Relaxed structures from a DFT study of atomic H adsorbed on Al-terminated θ-CuAl2(001) precovered with 21.9 Cu per nm²

They can include metastable forms and reference structures, such as a clean host or a free molecule. Learned potentials proposed many of the starting structures, and made any amorphous part.

A slab (Al64Cu56H), relaxed in rev-vdW-DF2 with the first 48 atoms held:
121
Lattice="12.0884 0 0 0 12.0884 0 0 0 25" pbc="T T F"
Al 3.979 0.957 6
Al 10.023 0.957 6
Al 0.957 2.065 6
Al 7.001 2.065 6
Al 5.088 3.979 6
Al 11.132 3.979 6
Al 2.065 5.088 6
Al 8.11 5.088 6
Al 3.979 7.001 6
Al 10.023 7.001 6
Al 0.957 8.11 6
Al 7.001 8.11 6
Al 5.088 10.023 6
Al 11.132 10.023 6
Al 2.065 11.132 6
Al 8.11 11.132 6
Cu 0 0 7.218
Cu 6.044 0 7.218
Cu 3.022 3.022 7.218
Cu 9.066 3.022 7.218
Cu 0 6.044 7.218
Cu 6.044 6.044 7.218
Cu 3.022 9.066 7.218
Cu 9.066 9.066 7.218
Al 2.065 0.957 8.435
Al 8.11 0.957 8.435
Al 5.088 2.065 8.435
Al 11.132 2.065 8.435
Al 0.957 3.979 8.435
Al 7.001 3.979 8.435
Al 3.979 5.088 8.435
Al 10.023 5.088 8.435
Al 2.065 7.001 8.435
Al 8.11 7.001 8.435
Al 5.088 8.11 8.435
Al 11.132 8.11 8.435
Al 0.957 10.023 8.435
Al 7.001 10.023 8.435
Al 3.979 11.132 8.435
Al 10.023 11.132 8.435
Cu 0 0 9.653
Cu 6.044 0 9.653
Cu 3.022 3.022 9.653
Cu 9.066 3.022 9.653
Cu 0 6.044 9.653
Cu 6.044 6.044 9.653
Cu 3.022 9.066 9.653
Cu 9.066 9.066 9.653
Al 2.072 5.07 10.657
Al 8.102 5.059 10.663
Al 5.068 10.097 10.693
Al 11.111 10.08 10.696
Al 5.157 3.945 10.764
Al 11.205 3.935 10.771
Al 0.96 8.142 10.841
Al 7.025 8.136 10.818
Al 2.134 11.172 10.807
Al 8.175 11.171 10.81
Al 4.025 0.968 10.898
Al 10.067 0.967 10.888
Al 1.02 2.036 10.896
Al 7.059 2.058 10.891
Al 4.012 7 10.922
Al 10.05 6.987 10.914
Cu 6.124 0 12.095
Cu 3.079 3.052 12.109
Cu 9.124 3.053 12.108
Cu 0.106 6.059 12.137
Cu 3.082 9.076 12.12
Cu 9.133 9.069 12.121
Cu 0.076 12.05 12.099
Cu 6.138 6.108 12.154
Cu 5.45 8.856 12.708
Cu 11.501 9.003 12.826
Cu 2.456 5.633 12.95
Cu 8.501 5.726 12.915
Al 5.137 1.871 13.35
Al 11.156 1.864 13.337
Al 7.384 10.369 13.342
Al 2.221 0.991 13.358
Al 8.236 1.008 13.354
Al 4.637 4.555 13.372
Al 10.641 4.57 13.376
Al 1.411 10.386 13.386
Al 1.085 3.681 13.497
Al 7.174 3.724 13.523
Al 4.208 11.097 13.456
Al 10.209 11.158 13.477
Al 1.324 7.735 13.691
Al 4.177 7.099 13.838
Al 10.25 7.138 13.83
Al 7.318 7.753 13.786
Cu 9.302 3.043 14.698
Cu 3.246 3.057 14.67
Cu 9.229 9.161 14.696
Cu 0.195 12.079 14.683
Cu 6.233 12.066 14.709
Cu 0.242 5.833 14.789
Cu 6.302 5.806 14.828
Cu 3.213 9.131 14.753
Cu 5.597 3.293 15.418
Cu 11.637 3.3 15.411
Cu 2.467 11.46 15.386
Cu 8.525 11.483 15.364
Cu 4.223 1.022 15.571
Cu 10.299 1.011 15.588
Cu 0.922 9.383 15.639
Cu 1.502 1.787 15.691
Cu 7.539 1.788 15.694
Cu 4.06 5.303 15.719
Cu 10.101 5.338 15.72
Cu 6.975 9.496 15.653
Cu 2.312 6.98 15.77
Cu 8.361 7.029 15.832
Cu 5.163 7.871 15.876
Cu 4.777 10.53 15.928
Cu 10.825 10.531 15.939
Cu 1.761 4.417 15.988
Cu 7.827 4.409 16.024
Cu 11.082 7.817 15.966
H 11.718 9.236 16.737

A slab (Al64Cu56H), relaxed in rev-vdW-DF2 with the first 48 atoms held:
121
Lattice="12.0884 0 0 0 12.0884 0 0 0 25" pbc="T T F"
Al 3.979 0.957 6
Al 10.023 0.957 6
Al 0.957 2.065 6
Al 7.001 2.065 6
Al 5.088 3.979 6
Al 11.132 3.979 6
Al 2.065 5.088 6
Al 8.11 5.088 6
Al 3.979 7.001 6
Al 10.023 7.001 6
Al 0.957 8.11 6
Al 7.001 8.11 6
Al 5.088 10.023 6
Al 11.132 10.023 6
Al 2.065 11.132 6
Al 8.11 11.132 6
Cu 0 0 7.218
Cu 6.044 0 7.218
Cu 3.022 3.022 7.218
Cu 9.066 3.022 7.218
Cu 0 6.044 7.218
Cu 6.044 6.044 7.218
Cu 3.022 9.066 7.218
Cu 9.066 9.066 7.218
Al 2.065 0.957 8.435
Al 8.11 0.957 8.435
Al 5.088 2.065 8.435
Al 11.132 2.065 8.435
Al 0.957 3.979 8.435
Al 7.001 3.979 8.435
Al 3.979 5.088 8.435
Al 10.023 5.088 8.435
Al 2.065 7.001 8.435
Al 8.11 7.001 8.435
Al 5.088 8.11 8.435
Al 11.132 8.11 8.435
Al 0.957 10.023 8.435
Al 7.001 10.023 8.435
Al 3.979 11.132 8.435
Al 10.023 11.132 8.435
Cu 0 0 9.653
Cu 6.044 0 9.653
Cu 3.022 3.022 9.653
Cu 9.066 3.022 9.653
Cu 0 6.044 9.653
Cu 6.044 6.044 9.653
Cu 3.022 9.066 9.653
Cu 9.066 9.066 9.653
Al 2.024 5.057 10.623
Al 8.118 5.046 10.714
Al 5.154 10.014 10.732
Al 5.146 3.946 10.774
Al 3.969 6.991 10.796
Al 1.016 8.121 10.79
Al 11.103 10.086 10.774
Al 8.159 11.132 10.781
Al 2.108 11.22 10.815
Al 4.022 1.024 10.901
Al 10.03 0.969 10.869
Al 0.958 2.105 10.86
Al 7.025 2.055 10.854
Al 11.156 4.002 10.881
Al 10.116 7.019 10.879
Al 7.071 8.078 10.894
Cu 12.043 0.064 12.106
Cu 9.095 3.024 12.107
Cu 3.034 3.168 12.109
Cu 6.086 6.064 12.103
Cu 3.146 9.223 12.117
Cu 6.096 12.066 12.104
Cu 0.112 6.078 12.174
Cu 9.126 8.991 12.165
Cu 8.438 6.417 12.672
Cu 11.558 8.575 12.67
Cu 2.557 5.837 12.782
Cu 5.444 9.711 13.206
Al 8.095 1.154 13.326
Al 1.957 1.259 13.324
Al 1.24 10.373 13.311
Al 3.904 11.543 13.349
Al 11.088 2.009 13.393
Al 5.225 2.052 13.365
Al 4.562 4.656 13.371
Al 10.243 4.88 13.404
Al 7.758 10.562 13.447
Al 0.946 4.002 13.454
Al 7.224 4.102 13.532
Al 4.353 7.458 13.496
Al 10.438 10.631 13.716
Al 1.476 7.755 13.795
Al 7.087 8.03 13.888
Al 9.904 7.551 14.235
Cu 0.109 0.03 14.613
Cu 6.19 12.041 14.629
Cu 9.143 2.992 14.736
Cu 3.058 3.208 14.68
Cu 3.162 9.34 14.693
Cu 6.025 6.014 14.819
Cu 11.989 6.135 14.78
Cu 3.539 5.912 15.292
Cu 2.426 11.873 15.305
Cu 8.691 11.881 15.339
Cu 11.384 3.714 15.367
Cu 1.079 2.082 15.542
Cu 7.022 2.071 15.466
Cu 5.284 3.744 15.538
Cu 4.376 1.301 15.587
Cu 9.131 9.371 15.684
Cu 6.808 9.838 15.677
Cu 10.595 1.328 15.83
Cu 9.839 5.602 15.841
Cu 5.092 8.131 15.753
Cu 1.026 9.856 15.768
Cu 1.519 4.694 15.906
Cu 4.575 10.797 15.932
Cu 7.631 4.546 16.002
Cu 7.877 7.232 16.032
Cu 11.358 8.249 16.038
Cu 1.685 7.372 16.133
Cu 10.91 10.857 16.206
H 8.493 5.818 16.851

A slab (Al64Cu56H), relaxed in rev-vdW-DF2 with the first 48 atoms held:
121
Lattice="12.0884 0 0 0 12.0884 0 0 0 25" pbc="T T F"
Al 3.979 0.957 6
Al 10.023 0.957 6
Al 0.957 2.065 6
Al 7.001 2.065 6
Al 5.088 3.979 6
Al 11.132 3.979 6
Al 2.065 5.088 6
Al 8.11 5.088 6
Al 3.979 7.001 6
Al 10.023 7.001 6
Al 0.957 8.11 6
Al 7.001 8.11 6
Al 5.088 10.023 6
Al 11.132 10.023 6
Al 2.065 11.132 6
Al 8.11 11.132 6
Cu 0 0 7.218
Cu 6.044 0 7.218
Cu 3.022 3.022 7.218
Cu 9.066 3.022 7.218
Cu 0 6.044 7.218
Cu 6.044 6.044 7.218
Cu 3.022 9.066 7.218
Cu 9.066 9.066 7.218
Al 2.065 0.957 8.435
Al 8.11 0.957 8.435
Al 5.088 2.065 8.435
Al 11.132 2.065 8.435
Al 0.957 3.979 8.435
Al 7.001 3.979 8.435
Al 3.979 5.088 8.435
Al 10.023 5.088 8.435
Al 2.065 7.001 8.435
Al 8.11 7.001 8.435
Al 5.088 8.11 8.435
Al 11.132 8.11 8.435
Al 0.957 10.023 8.435
Al 7.001 10.023 8.435
Al 3.979 11.132 8.435
Al 10.023 11.132 8.435
Cu 0 0 9.653
Cu 6.044 0 9.653
Cu 3.022 3.022 9.653
Cu 9.066 3.022 9.653
Cu 0 6.044 9.653
Cu 6.044 6.044 9.653
Cu 3.022 9.066 9.653
Cu 9.066 9.066 9.653
Al 2.072 5.09 10.628
Al 5.115 10.017 10.664
Al 3.982 1.024 10.8
Al 0.962 2.074 10.828
Al 6.971 2.1 10.817
Al 11.185 3.954 10.778
Al 8.158 5.101 10.779
Al 4.038 7.024 10.845
Al 10.157 7.068 10.806
Al 11.122 10.019 10.81
Al 8.126 11.125 10.81
Al 2.053 11.163 10.803
Al 10.029 0.939 10.856
Al 5.093 4.035 10.908
Al 0.999 8.111 10.855
Al 7.049 8.077 10.898
Cu 6.082 0.004 12.105
Cu 12.044 0.052 12.124
Cu 9.1 2.937 12.086
Cu 3.021 3.185 12.138
Cu 0.206 6.013 12.135
Cu 3.083 9.106 12.084
Cu 6.116 6.053 12.204
Cu 9.023 9.085 12.214
Cu 8.74 6.607 12.719
Cu 2.926 5.666 12.788
Cu 11.394 8.318 12.805
Cu 5.511 9.702 13.029
Al 3.782 11.498 12.981
Al 10.331 4.779 13.207
Al 1.8 1.32 13.304
Al 4.84 1.933 13.347
Al 7.716 1.407 13.412
Al 1.213 10.303 13.365
Al 10.472 10.702 13.437
Al 10.939 1.909 13.534
Al 0.901 4.077 13.527
Al 7.529 4.395 13.486
Al 4.435 7.476 13.714
Al 7.729 10.736 13.661
Al 1.568 7.554 13.773
Al 7.098 7.942 13.787
Al 4.935 4.696 13.998
Cu 3.329 9.583 14.466
Cu 2.933 3.3 14.696
Cu 11.564 6.391 14.705
Cu 5.782 11.941 14.709
Al 9.628 8.15 14.92
Cu 0.057 11.921 14.851
Cu 8.803 2.982 15.083
Cu 11.834 9.168 15.141
Cu 2.51 12.024 15.121
Cu 6.359 2.57 15.174
Cu 9.191 5.637 15.183
Cu 3.09 5.998 15.288
Cu 0.811 2.175 15.404
Cu 11.071 3.833 15.363
Cu 5.657 9.006 15.474
Cu 8.15 0.369 15.564
Cu 4.242 1.496 15.827
Cu 10.051 10.883 15.797
Cu 10.456 1.315 15.856
Cu 1.144 4.803 15.9
Cu 7.03 4.823 15.926
Cu 7.865 9.856 15.933
Cu 5.331 6.534 16.036
Cu 7.6 7.347 16.109
Cu 1.234 7.389 16.22
Cu 4.619 4.087 16.306
Cu 1.734 9.979 16.25
Cu 4.23 10.842 16.344
Cu 3.567 8.206 16.448
H 0.481 8.91 16.72

A slab (Al64Cu56H), relaxed in rev-vdW-DF2 with the first 48 atoms held:
121
Lattice="12.0884 0 0 0 12.0884 0 0 0 25" pbc="T T F"
Al 3.979 0.957 6
Al 10.023 0.957 6
Al 0.957 2.065 6
Al 7.001 2.065 6
Al 5.088 3.979 6
Al 11.132 3.979 6
Al 2.065 5.088 6
Al 8.11 5.088 6
Al 3.979 7.001 6
Al 10.023 7.001 6
Al 0.957 8.11 6
Al 7.001 8.11 6
Al 5.088 10.023 6
Al 11.132 10.023 6
Al 2.065 11.132 6
Al 8.11 11.132 6
Cu 0 0 7.218
Cu 6.044 0 7.218
Cu 3.022 3.022 7.218
Cu 9.066 3.022 7.218
Cu 0 6.044 7.218
Cu 6.044 6.044 7.218
Cu 3.022 9.066 7.218
Cu 9.066 9.066 7.218
Al 2.065 0.957 8.435
Al 8.11 0.957 8.435
Al 5.088 2.065 8.435
Al 11.132 2.065 8.435
Al 0.957 3.979 8.435
Al 7.001 3.979 8.435
Al 3.979 5.088 8.435
Al 10.023 5.088 8.435
Al 2.065 7.001 8.435
Al 8.11 7.001 8.435
Al 5.088 8.11 8.435
Al 11.132 8.11 8.435
Al 0.957 10.023 8.435
Al 7.001 10.023 8.435
Al 3.979 11.132 8.435
Al 10.023 11.132 8.435
Cu 0 0 9.653
Cu 6.044 0 9.653
Cu 3.022 3.022 9.653
Cu 9.066 3.022 9.653
Cu 0 6.044 9.653
Cu 6.044 6.044 9.653
Cu 3.022 9.066 9.653
Cu 9.066 9.066 9.653
Al 11.17 3.94 10.74
Al 2.063 5.095 10.748
Al 5.046 10.094 10.742
Al 11.092 10.09 10.701
Al 10.031 0.919 10.841
Al 7.016 2.031 10.802
Al 5.113 3.955 10.813
Al 10.059 7.031 10.827
Al 0.964 8.117 10.809
Al 6.994 8.127 10.754
Al 2.105 11.146 10.844
Al 8.136 11.147 10.85
Al 3.964 0.954 10.855
Al 0.977 2.034 10.87
Al 8.145 5.103 10.9
Al 4.021 7.017 10.893
Cu 6.053 0.004 12.096
Cu 9.05 2.926 12.068
Cu 2.971 3.03 12.121
Cu 12.073 6.052 12.146
Cu 3.032 9.037 12.142
Cu 9.076 9.061 12.105
Cu 0.017 12.052 12.097
Cu 6.076 5.996 12.157
Cu 5.405 8.665 12.678
Cu 11.436 8.779 12.683
Al 6.887 3.4 13.22
Cu 2.246 5.441 13.182
Al 10.562 4.441 13.304
Al 1.225 10.302 13.334
Al 7.228 10.274 13.337
Al 2.087 0.901 13.37
Al 8.138 0.865 13.447
Al 4.832 1.747 13.378
Al 10.949 1.717 13.36
Al 7.464 7.585 13.444
Al 4.078 11.004 13.433
Al 0.913 3.464 13.536
Al 4.529 4.545 13.451
Al 10.107 11.006 13.464
Cu 8.255 5.294 13.581
Al 10.107 7.003 13.715
Al 1.199 7.638 13.741
Al 3.955 7.084 13.823
Cu 9.059 2.99 14.587
Cu 3.074 3.034 14.689
Cu 9.061 9.031 14.724
Cu 6.036 12.028 14.662
Cu 12.086 11.984 14.744
Cu 0.067 5.703 14.785
Cu 2.975 9.097 14.771
Cu 6.037 6.074 14.894
Cu 6.544 8.927 15.329
Cu 11.418 3.116 15.421
Cu 5.405 3.181 15.428
Cu 2.268 11.365 15.411
Cu 9.91 0.845 15.463
Cu 8.169 11.221 15.48
Cu 3.992 0.927 15.575
Cu 9.918 5.172 15.637
Cu 0.651 9.375 15.565
Cu 1.368 1.695 15.7
Cu 3.811 5.266 15.724
Cu 8.242 6.904 15.708
Cu 7.381 1.669 15.785
Cu 7.53 4.369 15.918
Cu 2.011 6.94 15.908
Cu 10.953 7.717 15.853
Cu 4.644 10.435 15.882
Cu 10.575 10.44 15.924
Cu 1.531 4.303 16.038
Cu 4.519 7.729 16.113
H 6.624 3.039 16.607

A slab (Al64Cu56H), relaxed in rev-vdW-DF2 with the first 48 atoms held:
121
Lattice="12.0884 0 0 0 12.0884 0 0 0 25" pbc="T T F"
Al 3.979 0.957 6
Al 10.023 0.957 6
Al 0.957 2.065 6
Al 7.001 2.065 6
Al 5.088 3.979 6
Al 11.132 3.979 6
Al 2.065 5.088 6
Al 8.11 5.088 6
Al 3.979 7.001 6
Al 10.023 7.001 6
Al 0.957 8.11 6
Al 7.001 8.11 6
Al 5.088 10.023 6
Al 11.132 10.023 6
Al 2.065 11.132 6
Al 8.11 11.132 6
Cu 0 0 7.218
Cu 6.044 0 7.218
Cu 3.022 3.022 7.218
Cu 9.066 3.022 7.218
Cu 0 6.044 7.218
Cu 6.044 6.044 7.218
Cu 3.022 9.066 7.218
Cu 9.066 9.066 7.218
Al 2.065 0.957 8.435
Al 8.11 0.957 8.435
Al 5.088 2.065 8.435
Al 11.132 2.065 8.435
Al 0.957 3.979 8.435
Al 7.001 3.979 8.435
Al 3.979 5.088 8.435
Al 10.023 5.088 8.435
Al 2.065 7.001 8.435
Al 8.11 7.001 8.435
Al 5.088 8.11 8.435
Al 11.132 8.11 8.435
Al 0.957 10.023 8.435
Al 7.001 10.023 8.435
Al 3.979 11.132 8.435
Al 10.023 11.132 8.435
Cu 0 0 9.653
Cu 6.044 0 9.653
Cu 3.022 3.022 9.653
Cu 9.066 3.022 9.653
Cu 0 6.044 9.653
Cu 6.044 6.044 9.653
Cu 3.022 9.066 9.653
Cu 9.066 9.066 9.653
Al 11.18 3.94 10.74
Al 7.006 8.133 10.73
Al 5.052 10.097 10.701
Al 11.101 10.084 10.71
Al 7.014 2.035 10.849
Al 5.122 3.944 10.784
Al 2.064 5.092 10.774
Al 8.138 5.098 10.807
Al 0.984 8.114 10.799
Al 2.11 11.145 10.841
Al 10.027 0.93 10.857
Al 3.979 0.954 10.855
Al 0.983 2.034 10.863
Al 4.021 7.014 10.898
Al 10.077 7.034 10.864
Al 8.144 11.142 10.86
Cu 2.997 3.031 12.109
Cu 9.033 2.966 12.092
Cu 6.083 5.989 12.133
Cu 3.054 9.045 12.133
Cu 9.101 9.068 12.123
Cu 0.035 12.044 12.096
Cu 6.076 12.067 12.101
Cu 0.027 6.072 12.159
Cu 5.453 8.71 12.616
Cu 11.477 8.726 12.66
Cu 2.297 5.498 13.233
Al 2.1 0.92 13.34
Al 10.991 1.714 13.349
Al 10.601 4.442 13.313
Cu 8.324 5.292 13.334
Al 1.244 10.296 13.344
Al 8.213 0.835 13.375
Al 4.863 1.759 13.369
Al 4.552 4.547 13.415
Al 7.498 7.551 13.403
Al 7.253 10.245 13.406
Al 4.109 11.03 13.388
Al 6.938 3.373 13.453
Al 0.941 3.499 13.475
Al 10.161 10.963 13.502
Al 10.122 7.008 13.771
Al 4.08 7.132 13.8
Al 1.232 7.67 13.821
Cu 9.138 2.974 14.63
Cu 6.072 12.032 14.646
Cu 3.082 3.031 14.658
Cu 3.072 9.13 14.732
Cu 0.112 5.687 14.751
Cu 9.027 9.011 14.792
Cu 0.069 11.975 14.758
Cu 6.054 6.006 14.896
Cu 6.276 8.685 15.17
Cu 2.395 11.438 15.341
Cu 11.475 3.08 15.409
Cu 5.405 3.282 15.438
Cu 8.245 11.274 15.45
Cu 10.005 0.842 15.476
Cu 4.124 1.013 15.652
Cu 1.434 1.675 15.725
Cu 7.362 1.721 15.659
Cu 9.988 5.168 15.653
Cu 3.74 5.267 15.687
Cu 8.255 6.855 15.67
Cu 0.805 9.465 15.665
Cu 7.601 4.373 15.839
Cu 11.145 7.768 15.811
Cu 10.639 10.403 15.915
Cu 4.695 10.47 15.887
Cu 1.501 4.228 16.033
Cu 1.863 6.98 16.036
Cu 4.349 7.642 16.225
H 3.248 6.415 16.898

A slab (Al64Cu56), relaxed in rev-vdW-DF2 with the first 48 atoms held:
120
Lattice="12.0884 0 0 0 12.0884 0 0 0 25" pbc="T T F"
Al 3.979 0.957 6
Al 10.023 0.957 6
Al 0.957 2.065 6
Al 7.001 2.065 6
Al 5.088 3.979 6
Al 11.132 3.979 6
Al 2.065 5.088 6
Al 8.11 5.088 6
Al 3.979 7.001 6
Al 10.023 7.001 6
Al 0.957 8.11 6
Al 7.001 8.11 6
Al 5.088 10.023 6
Al 11.132 10.023 6
Al 2.065 11.132 6
Al 8.11 11.132 6
Cu 0 0 7.218
Cu 6.044 0 7.218
Cu 3.022 3.022 7.218
Cu 9.066 3.022 7.218
Cu 0 6.044 7.218
Cu 6.044 6.044 7.218
Cu 3.022 9.066 7.218
Cu 9.066 9.066 7.218
Al 2.065 0.957 8.435
Al 8.11 0.957 8.435
Al 5.088 2.065 8.435
Al 11.132 2.065 8.435
Al 0.957 3.979 8.435
Al 7.001 3.979 8.435
Al 3.979 5.088 8.435
Al 10.023 5.088 8.435
Al 2.065 7.001 8.435
Al 8.11 7.001 8.435
Al 5.088 8.11 8.435
Al 11.132 8.11 8.435
Al 0.957 10.023 8.435
Al 7.001 10.023 8.435
Al 3.979 11.132 8.435
Al 10.023 11.132 8.435
Cu 0 0 9.653
Cu 6.044 0 9.653
Cu 3.022 3.022 9.653
Cu 9.066 3.022 9.653
Cu 0 6.044 9.653
Cu 6.044 6.044 9.653
Cu 3.022 9.066 9.653
Cu 9.066 9.066 9.653
Al 10.043 7.053 10.693
Al 7.044 8.037 10.683
Al 5.069 10.07 10.717
Al 10.006 0.949 10.824
Al 1.017 2.062 10.838
Al 6.975 2.11 10.822
Al 11.129 3.937 10.836
Al 1.978 5.034 10.757
Al 4.012 7.032 10.781
Al 0.948 8.119 10.79
Al 2.123 11.207 10.761
Al 4.019 1.021 10.865
Al 5.054 4.039 10.882
Al 8.088 5.083 10.897
Al 11.03 10.089 10.871
Al 8.105 11.108 10.855
Cu 6.043 0.012 12.105
Cu 12.041 0.113 12.12
Cu 9.082 2.974 12.128
Cu 11.981 5.927 12.143
Cu 3.14 9.056 12.141
Cu 3.105 3.054 12.222
Cu 8.89 8.985 12.2
Cu 5.975 6.021 12.28
Cu 5.906 8.795 12.631
Cu 3.333 5.615 12.685
Cu 11.323 8.331 12.697
Cu 9.444 6.423 12.912
Al 1.073 10.179 13.003
Al 7.619 1.385 13.444
Al 1.535 1.594 13.548
Al 1.577 7.351 13.501
Al 4.528 1.425 13.616
Al 10.501 1.438 13.625
Al 1.335 4.406 13.592
Al 7.654 4.473 13.632
Al 7.48 10.55 13.627
Al 4.571 10.662 13.6
Al 10.623 4.316 13.729
Al 10.273 10.511 13.666
Al 4.903 4.236 13.945
Al 4.395 7.448 13.956
Al 7.486 7.451 13.964
Cu 11.518 6.568 14.6
Cu 0.134 11.819 14.624
Cu 2.671 9.326 14.653
Cu 2.756 11.902 14.701
Cu 0.028 9.089 14.982
Cu 8.818 0.054 15.116
Cu 8.98 2.841 15.145
Cu 12.062 2.873 15.096
Cu 6.304 2.527 15.161
Cu 5.958 9.069 15.246
Cu 6.18 12.048 15.203
Cu 3.128 5.705 15.272
Cu 9.237 5.719 15.306
Cu 2.5 3.223 15.556
Cu 0.83 5.058 15.937
Cu 5.485 6.356 15.938
Al 10.027 8.08 15.897
Cu 8.225 9.823 15.902
Cu 1.491 7.454 16.005
Cu 10.818 1.055 16.131
Cu 4.136 1.4 16.064
Cu 7.183 4.668 16.06
Cu 10.592 10.611 16.15
Cu 1.409 1.126 16.229
Cu 4.235 10.677 16.152
Cu 7.667 7.372 16.347
Cu 3.875 8.117 16.336
Cu 4.701 3.99 16.361
Cu 1.437 10.595 16.352
